Relaxed structures: Fm-3m Na2S(110) on Fm-3m CaTe(100)

2 cells of Na2S(110) on 3 of CaTe(100), with [1-10] along [011]; the film is strained by +4.2% and −1.8% in the plane and −0.5% along its normal. The learned potential PET-MAD placed the film on the substrate, for up to three pairs of terminations. DFT then relaxed up to 6 Å on each side of the interface, with the rest of the substrate held and the rest of the film rigid, and the same atoms of each slab alone.

The interface (18 Ca, 32 Na, 16 S and 18 Te atoms), relaxed in r2SCAN+rVV10:
84
Lattice="4.497 0 0 0 13.491 0 0 0 48" pbc="T T F"
Te 0.003 -0.001 6.644
Te 0.003 4.496 6.644
Te 0.003 8.993 6.644
Ca 2.253 2.248 6.809
Ca 2.253 6.745 6.809
Ca 2.253 11.242 6.809
Ca 0.007 0.003 9.85
Ca 0.007 4.5 9.85
Ca 0.007 8.997 9.85
Te 2.251 2.25 9.902
Te 2.251 6.747 9.902
Te 2.251 11.244 9.902
Te 0 0 13.055
Ca 2.248 2.248 13.055
Te 0 4.497 13.055
Ca 2.248 6.745 13.055
Te 0 8.994 13.055
Ca 2.248 11.242 13.055
Ca 0 0 16.235
Te 2.248 2.248 16.235
Ca 0 4.497 16.235
Te 2.248 6.745 16.235
Ca 0 8.994 16.235
Te 2.248 11.242 16.235
Te 4.496 8.991 19.271
Ca 2.248 6.705 19.352
Ca 2.247 11.278 19.352
Te 4.496 0.016 19.5
Ca 2.247 2.245 19.524
Te 4.496 4.475 19.5
Ca 4.495 8.99 22.257
Te 2.247 6.853 22.469
Te 2.247 11.128 22.469
Ca 4.495 4.642 22.818
Ca 4.495 13.339 22.817
Te 2.247 2.245 22.867
Na 2.246 7.04 25.476
Na 2.249 10.938 25.475
Na 2.247 0.657 25.586
Na 2.247 3.834 25.586
S 4.495 5.396 25.583
S 4.496 12.585 25.583
S 2.245 8.991 27.642
Na 4.494 7.269 27.728
Na 4.492 10.715 27.726
Na 4.495 0.606 27.853
S 2.246 2.245 27.869
Na 4.494 3.885 27.852
Na 2.247 0.559 30.057
Na 2.247 3.932 30.057
S 4.495 5.618 30.057
Na 2.247 7.304 30.057
Na 2.247 10.677 30.057
S 4.495 12.363 30.057
Na 4.495 0.559 32.336
S 2.247 2.245 32.336
Na 4.495 3.932 32.336
Na 4.495 7.304 32.336
S 2.247 8.991 32.336
Na 4.495 10.677 32.336
Na 2.247 0.559 34.614
Na 2.247 3.932 34.614
S 4.495 5.618 34.614
Na 2.247 7.304 34.614
Na 2.247 10.677 34.614
S 4.495 12.363 34.614
Na 4.495 0.559 36.893
S 2.247 2.245 36.893
Na 4.495 3.932 36.893
Na 4.495 7.304 36.893
S 2.247 8.991 36.893
Na 4.495 10.677 36.893
Na 2.246 0.568 39.141
Na 2.247 3.923 39.143
Na 2.246 7.314 39.141
Na 2.247 10.668 39.143
S 4.495 5.619 39.241
S 4.495 12.364 39.241
S 2.252 2.245 41.333
S 2.252 8.991 41.333
Na 0.002 0.72 41.392
Na 0.002 3.771 41.393
Na 0.002 7.466 41.392
Na 0.002 10.517 41.393

The strained slab of Fm-3m Na2S(110) alone (32 Na and 16 S atoms), relaxed in r2SCAN+rVV10:
48
Lattice="4.497 0 0 0 13.491 0 0 0 30.24" pbc="T T F"
Na 2.256 0.395 7.206
Na 2.252 4.093 7.204
Na 2.254 7.137 7.203
Na 2.255 10.839 7.211
S 0.005 5.616 7.266
S 0.008 12.361 7.269
S 2.249 2.247 9.356
S 2.249 8.99 9.356
Na 0.005 0.557 9.454
Na 0.001 3.935 9.454
Na 0.004 7.298 9.453
Na 4.493 10.68 9.452
Na 2.248 0.559 11.702
Na 2.248 3.932 11.702
S 4.496 5.618 11.702
Na 2.248 7.304 11.702
Na 2.248 10.677 11.702
S 4.496 12.364 11.702
Na 4.496 0.559 13.98
S 2.248 2.245 13.98
Na 4.496 3.932 13.98
Na 4.496 7.304 13.98
S 2.248 8.991 13.98
Na 4.496 10.677 13.98
Na 2.248 0.559 16.259
Na 2.248 3.932 16.259
S 4.496 5.618 16.259
Na 2.248 7.304 16.259
Na 2.248 10.677 16.259
S 4.496 12.364 16.259
Na 4.496 0.559 18.537
S 2.248 2.245 18.537
Na 4.496 3.932 18.537
Na 4.496 7.304 18.537
S 2.248 8.991 18.537
Na 4.496 10.677 18.537
Na 2.247 0.569 20.786
Na 2.248 3.923 20.787
Na 2.247 7.314 20.786
Na 2.248 10.668 20.787
S 4.496 5.619 20.885
S 4.496 12.365 20.885
Na 0.003 0.721 23.036
S 2.253 2.245 22.977
Na 0.003 3.771 23.037
Na 0.003 7.466 23.036
S 2.253 8.991 22.977
Na 0.003 10.517 23.037
